Relaxed surfaces of Hf5W3O19 (P-1)

Miller indices refer to the conventional cell with roughly a = 25.6 Å, b = 5.5 Å, c = 5.5 Å, alpha = 90.0°, beta = 93.1°, gamma = 93.1°. A slab's termination, or an adsorbate's site, needn't be the most stable one. Unless it was free, the lattice is the bulk crystal's, which may come from another functional.

A (100) slab with H2O added as an adsorbate (2 H, 10 Hf, 39 O and 6 W atoms), relaxed in r2SCAN with the first 15 atoms held:
57
Lattice="5.5471 0 0 0.0109 5.557 0 0 0 39.683" pbc="T T F"
O 0.698 2.043 6.101
W 0.705 2.296 7.77
O 2.115 0.62 7.933
O 4.798 0.62 7.912
O 2.11 3.487 7.891
O 4.837 3.479 7.916
W 3.475 5.018 8.201
O 3.472 4.923 9.937
O 0.71 2.019 9.972
W 0.72 2.016 11.761
O 4.968 0.701 11.918
O 2.045 3.347 11.88
Hf 3.492 4.79 11.997
O 4.948 3.352 12.341
O 2.059 0.707 12.353
O 0.745 2.048 14.026
O 3.51 4.812 14.048
Hf 2.097 0.685 14.565
Hf 4.935 3.404 14.564
O 3.52 2.039 15.109
O 0.741 4.828 15.108
O 2.093 0.688 16.703
O 4.94 3.398 16.695
Hf 3.518 2.045 17.246
Hf 0.746 4.821 17.246
O 4.872 0.627 17.798
O 2.159 3.459 17.797
O 3.547 2.074 19.398
O 0.73 4.803 19.398
Hf 4.905 0.658 19.948
Hf 2.139 3.439 19.947
O 0.779 2.018 20.494
O 3.496 4.858 20.501
O 4.906 0.661 22.087
O 2.138 3.437 22.088
Hf 0.773 2.023 22.633
Hf 3.503 4.851 22.628
O 2.135 0.662 23.176
O 4.914 3.443 23.151
O 0.808 1.997 24.834
O 3.481 4.909 24.85
Hf 4.932 3.47 25.218
O 3.444 2.008 25.29
O 0.832 4.917 25.3
W 2.148 0.683 25.409
O 2.158 0.659 27.207
O 5.043 3.292 27.257
W 5.018 3.112 29.005
O 3.585 4.692 29.116
O 0.827 1.969 29.227
O 3.674 1.957 29.218
W 2.208 0.304 29.337
O 0.803 4.703 29.269
O 2.29 0.544 31.036
O 4.869 3.506 31.232
H 5.026 4.451 31.371
H 3.968 3.322 31.534

A (100) slab with H2O added as an adsorbate (2 H, 10 Hf, 39 O and 6 W atoms), relaxed in r2SCAN with the first 15 atoms held:
57
Lattice="5.5471 0 0 0.0109 5.557 0 0 0 39.683" pbc="T T F"
O 0.698 2.043 6.101
W 0.705 2.296 7.77
O 2.115 0.62 7.933
O 4.798 0.62 7.912
O 2.11 3.487 7.891
O 4.837 3.479 7.916
W 3.475 5.018 8.201
O 3.472 4.923 9.937
O 0.71 2.019 9.972
W 0.72 2.016 11.761
O 4.968 0.701 11.918
O 2.045 3.347 11.88
Hf 3.492 4.79 11.997
O 4.948 3.352 12.341
O 2.059 0.707 12.353
O 0.744 2.047 14.025
O 3.509 4.811 14.048
Hf 2.095 0.684 14.564
Hf 4.933 3.402 14.563
O 3.518 2.037 15.106
O 0.74 4.826 15.106
O 2.087 0.69 16.7
O 4.938 3.397 16.693
Hf 3.514 2.044 17.243
Hf 0.743 4.821 17.244
O 4.867 0.624 17.793
O 2.158 3.461 17.792
O 3.533 2.063 19.392
O 0.728 4.805 19.396
Hf 4.895 0.654 19.943
Hf 2.133 3.435 19.943
O 0.764 2.021 20.481
O 3.497 4.846 20.499
O 4.884 0.67 22.081
O 2.141 3.423 22.081
Hf 0.759 2.024 22.623
Hf 3.496 4.845 22.628
O 2.112 0.641 23.161
O 4.921 3.457 23.16
O 0.799 2 24.799
O 3.478 4.916 24.859
O 3.429 2.026 25.244
Hf 4.939 3.48 25.23
O 0.822 4.924 25.327
W 2.142 0.706 25.385
O 2.147 0.731 27.179
O 5.158 3.043 27.239
O 3.621 4.628 28.845
W 5.048 3.011 28.993
O 0.859 4.629 29.105
W 2.267 0.2 29.245
O 3.677 1.896 29.227
O 0.838 1.891 29.372
O 2.454 0.184 30.964
O 4.811 3.779 31.092
H 4.013 4.34 31.183
H 0.013 4.363 31.282

A (100) slab with H2O added as an adsorbate (2 H, 10 Hf, 39 O and 6 W atoms), relaxed in r2SCAN with the first 15 atoms held:
57
Lattice="5.5471 0 0 0.0109 5.557 0 0 0 39.683" pbc="T T F"
O 0.698 2.043 6.101
W 0.705 2.296 7.77
O 2.115 0.62 7.933
O 4.798 0.62 7.912
O 2.11 3.487 7.891
O 4.837 3.479 7.916
W 3.475 5.018 8.201
O 3.472 4.923 9.937
O 0.71 2.019 9.972
W 0.72 2.016 11.761
O 4.968 0.701 11.918
O 2.045 3.347 11.88
Hf 3.492 4.79 11.997
O 4.948 3.352 12.341
O 2.059 0.707 12.353
O 0.743 2.047 14.025
O 3.509 4.81 14.048
Hf 2.094 0.683 14.563
Hf 4.932 3.401 14.564
O 3.517 2.037 15.108
O 0.739 4.826 15.104
O 2.089 0.687 16.699
O 4.939 3.393 16.695
Hf 3.514 2.04 17.246
Hf 0.745 4.819 17.241
O 4.87 0.624 17.793
O 2.162 3.462 17.793
O 3.51 2.037 19.4
O 0.725 4.798 19.389
Hf 4.889 0.636 19.944
Hf 2.12 3.426 19.944
O 0.741 2.021 20.482
O 3.499 4.82 20.5
O 4.93 0.599 22.081
O 2.08 3.462 22.082
Hf 0.741 2.022 22.621
Hf 3.501 4.82 22.632
O 2.169 0.693 23.159
O 4.834 3.362 23.173
O 0.75 1.951 24.794
O 3.426 4.844 24.849
O 0.761 4.861 25.137
W 2.046 0.598 25.331
Hf 4.84 3.365 25.277
O 3.383 1.939 25.406
O 1.928 0.525 27.131
O 5.328 3.305 27.266
O 3.483 4.414 28.684
O 3.812 1.612 28.798
W 5.113 2.89 29.004
W 2.474 0.236 29.106
O 0.966 1.866 29.302
O 0.746 4.706 29.354
H 0.505 4.872 30.276
O 2.652 0.252 30.815
O 4.634 3.353 30.787
H 3.949 3.984 31.048

A (100) slab with NH3 added as an adsorbate (3 H, 10 Hf, 1 N, 38 O and 6 W atoms), relaxed in r2SCAN with the first 15 atoms held:
58
Lattice="5.5471 0 0 0.0109 5.557 0 0 0 39.683" pbc="T T F"
O 0.698 2.043 6.101
W 0.705 2.296 7.77
O 2.115 0.62 7.933
O 4.798 0.62 7.912
O 2.11 3.487 7.891
O 4.837 3.479 7.916
W 3.475 5.018 8.201
O 3.472 4.923 9.937
O 0.71 2.019 9.972
W 0.72 2.016 11.761
O 4.968 0.701 11.918
O 2.045 3.347 11.88
Hf 3.492 4.79 11.997
O 4.948 3.352 12.341
O 2.059 0.707 12.353
O 0.744 2.047 14.025
O 3.509 4.811 14.048
Hf 2.095 0.684 14.564
Hf 4.933 3.402 14.564
O 3.518 2.037 15.108
O 0.74 4.826 15.104
O 2.091 0.686 16.699
O 4.94 3.394 16.695
Hf 3.516 2.041 17.246
Hf 0.746 4.819 17.241
O 4.871 0.624 17.793
O 2.16 3.459 17.792
O 3.525 2.05 19.4
O 0.734 4.805 19.389
Hf 4.899 0.645 19.944
Hf 2.129 3.434 19.944
O 0.755 2.025 20.485
O 3.505 4.832 20.498
O 4.94 0.607 22.081
O 2.088 3.47 22.082
Hf 0.751 2.03 22.623
Hf 3.511 4.829 22.629
O 2.181 0.703 23.165
O 4.843 3.37 23.164
O 0.755 1.951 24.805
O 3.438 4.852 24.841
O 0.777 4.864 25.132
W 2.058 0.6 25.333
Hf 4.846 3.372 25.272
O 3.387 1.948 25.405
O 1.962 0.502 27.141
O 5.251 3.401 27.263
O 3.826 1.599 28.763
O 3.495 4.407 28.848
W 5.096 2.92 29.003
W 2.481 0.267 29.123
O 0.965 1.928 29.265
O 0.743 4.774 29.317
H 0.453 4.959 30.22
O 2.557 0.416 30.836
N 4.657 3.313 30.891
H 3.943 3.954 31.215
H 5.153 2.883 31.66

A (100) slab with NH3 added as an adsorbate (3 H, 10 Hf, 1 N, 38 O and 6 W atoms), relaxed in r2SCAN with the first 15 atoms held:
58
Lattice="5.5471 0 0 0.0109 5.557 0 0 0 39.683" pbc="T T F"
O 0.698 2.043 6.101
W 0.705 2.296 7.77
O 2.115 0.62 7.933
O 4.798 0.62 7.912
O 2.11 3.487 7.891
O 4.837 3.479 7.916
W 3.475 5.018 8.201
O 3.472 4.923 9.937
O 0.71 2.019 9.972
W 0.72 2.016 11.761
O 4.968 0.701 11.918
O 2.045 3.347 11.88
Hf 3.492 4.79 11.997
O 4.948 3.352 12.341
O 2.059 0.707 12.353
O 0.744 2.047 14.025
O 3.509 4.811 14.048
Hf 2.095 0.683 14.564
Hf 4.933 3.402 14.563
O 3.518 2.037 15.106
O 0.74 4.826 15.106
O 2.09 0.686 16.7
O 4.939 3.396 16.693
Hf 3.516 2.043 17.242
Hf 0.744 4.819 17.244
O 4.87 0.624 17.793
O 2.157 3.458 17.792
O 3.539 2.065 19.391
O 0.725 4.799 19.397
Hf 4.896 0.653 19.943
Hf 2.134 3.432 19.943
O 0.77 2.014 20.484
O 3.492 4.849 20.496
O 4.879 0.674 22.08
O 2.151 3.412 22.081
Hf 0.762 2.02 22.623
Hf 3.497 4.843 22.625
O 4.935 3.465 23.147
O 2.104 0.63 23.167
O 0.815 2.006 24.818
O 3.493 4.92 24.846
O 3.449 2.022 25.213
Hf 4.965 3.499 25.22
O 0.845 4.928 25.347
W 2.171 0.714 25.39
O 2.208 0.729 27.19
O 4.966 3.164 27.241
W 4.981 3.049 29.004
O 0.837 4.655 29.036
O 3.603 4.669 29.057
W 2.197 0.244 29.274
O 0.793 1.921 29.262
O 3.635 1.92 29.303
O 2.174 0.333 31.005
N 5.011 3.702 31.188
H 0.277 4.296 31.34
H 4.178 4.258 31.373
H 5.042 2.927 31.841

A (100) slab (10 Hf, 38 O and 6 W atoms), relaxed in r2SCAN with the first 15 atoms held:
54
Lattice="5.5471 0 0 0.0109 5.557 0 0 0 39.683" pbc="T T F"
O 0.698 2.043 6.101
W 0.705 2.296 7.77
O 2.115 0.62 7.933
O 4.798 0.62 7.912
O 2.11 3.487 7.891
O 4.837 3.479 7.916
W 3.475 5.018 8.201
O 3.472 4.923 9.937
O 0.71 2.019 9.972
W 0.72 2.016 11.761
O 4.968 0.701 11.918
O 2.045 3.347 11.88
Hf 3.492 4.79 11.997
O 4.948 3.352 12.341
O 2.059 0.707 12.353
O 0.744 2.047 14.025
O 3.509 4.81 14.048
Hf 2.094 0.682 14.564
Hf 4.932 3.401 14.562
O 3.516 2.038 15.106
O 0.737 4.827 15.105
O 2.098 0.678 16.701
O 4.945 3.388 16.692
Hf 3.521 2.037 17.243
Hf 0.749 4.812 17.243
O 4.878 0.62 17.793
O 2.164 3.454 17.792
O 3.538 2.054 19.393
O 0.715 4.777 19.394
Hf 4.894 0.637 19.943
Hf 2.131 3.419 19.943
O 0.77 1.997 20.485
O 3.481 4.843 20.494
O 4.901 0.634 22.08
O 2.143 3.403 22.08
Hf 0.775 1.991 22.622
Hf 3.495 4.829 22.624
O 4.919 3.42 23.138
O 2.127 0.628 23.161
O 0.811 1.968 24.834
O 3.481 4.88 24.844
Hf 4.941 3.446 25.189
O 3.45 1.974 25.268
O 0.838 4.885 25.304
W 2.153 0.66 25.425
O 2.162 0.656 27.213
O 4.953 3.309 27.251
W 4.956 3.214 28.986
O 0.762 2.059 29.255
O 3.626 2.05 29.278
O 0.774 4.749 29.293
O 3.594 4.751 29.272
W 2.169 0.379 29.418
O 2.175 0.63 31.087
